Relaxed structures: Fm-3m Au(111) on Cmce BaB2Se6(001)

18 cells of Au(111) on 3 of BaB2Se6(001), with [3-2-1] along [010]; the film is strained by +1.2% and −2.3% in the plane and +0.8% along its normal. The learned potential PET-MAD placed the film on the substrate, for up to three pairs of terminations. DFT then relaxed up to 6 Å on each side of the interface, with the rest of the substrate held and the rest of the film rigid, and the same atoms of each slab alone.

The strained slab of Fm-3m Au(111) alone (Au90), relaxed in r2SCAN+rVV10:
90
Lattice="-4.3375 6.3585 0 -11.813 -12.7171 0 0 0 23.04" pbc="T T F"
Au -11.741 -12.397 6.735
Au -11.393 -9.572 6.735
Au -8.701 -8.512 6.736
Au -13.736 -7.805 6.735
Au -11.044 -6.746 6.736
Au -8.352 -5.686 6.736
Au -13.387 -4.979 6.735
Au -5.661 -4.625 6.736
Au -10.696 -3.919 6.735
Au -8.004 -2.859 6.735
Au -5.312 -1.799 6.735
Au -10.347 -1.093 6.736
Au -2.62 -0.74 6.735
Au -7.655 -0.033 6.735
Au -4.963 1.026 6.735
Au -2.272 2.086 6.735
Au -7.307 2.793 6.735
Au -4.615 3.852 6.734
Au -10.709 -11.097 9.154
Au -13.052 -9.331 9.154
Au -10.36 -8.271 9.154
Au -7.668 -7.212 9.154
Au -12.703 -6.505 9.154
Au -10.011 -5.445 9.154
Au -7.319 -4.385 9.154
Au -12.354 -3.679 9.154
Au -4.627 -3.325 9.154
Au -9.662 -2.619 9.154
Au -6.97 -1.559 9.154
Au -4.279 -0.499 9.154
Au -9.314 0.207 9.154
Au -1.587 0.56 9.154
Au -6.622 1.267 9.154
Au -3.93 2.327 9.154
Au -6.273 4.093 9.154
Au -3.582 5.152 9.154
Au -12.372 -10.848 11.524
Au -9.681 -9.789 11.524
Au -12.024 -8.022 11.524
Au -9.332 -6.963 11.524
Au -14.367 -6.256 11.524
Au -6.64 -5.903 11.524
Au -11.675 -5.196 11.524
Au -8.983 -4.137 11.524
Au -6.292 -3.077 11.524
Au -11.326 -2.37 11.524
Au -3.6 -2.017 11.524
Au -8.635 -1.311 11.524
Au -0.908 -0.957 11.524
Au -5.943 -0.251 11.524
Au -3.251 0.809 11.524
Au -8.286 1.515 11.524
Au -5.594 2.575 11.524
Au -2.902 3.635 11.524
Au -11.701 -12.381 13.916
Au -11.352 -9.555 13.916
Au -8.66 -8.495 13.916
Au -13.695 -7.788 13.916
Au -11.004 -6.729 13.916
Au -8.312 -5.669 13.916
Au -13.347 -4.962 13.916
Au -5.62 -4.609 13.916
Au -10.655 -3.903 13.916
Au -7.963 -2.843 13.916
Au -5.271 -1.783 13.916
Au -10.306 -1.077 13.916
Au -2.58 -0.723 13.916
Au -7.614 -0.017 13.916
Au -4.923 1.043 13.916
Au -2.231 2.103 13.916
Au -7.266 2.809 13.916
Au -4.574 3.869 13.916
Au -10.68 -11.079 16.368
Au -13.023 -9.313 16.368
Au -10.331 -8.253 16.368
Au -7.64 -7.193 16.368
Au -12.675 -6.487 16.368
Au -9.983 -5.427 16.368
Au -7.291 -4.367 16.368
Au -12.326 -3.661 16.368
Au -4.599 -3.307 16.368
Au -9.634 -2.601 16.368
Au -6.942 -1.541 16.368
Au -4.251 -0.481 16.368
Au -9.285 0.225 16.368
Au -1.559 0.578 16.368
Au -6.594 1.285 16.368
Au -3.902 2.345 16.368
Au -6.245 4.111 16.368
Au -3.553 5.171 16.368
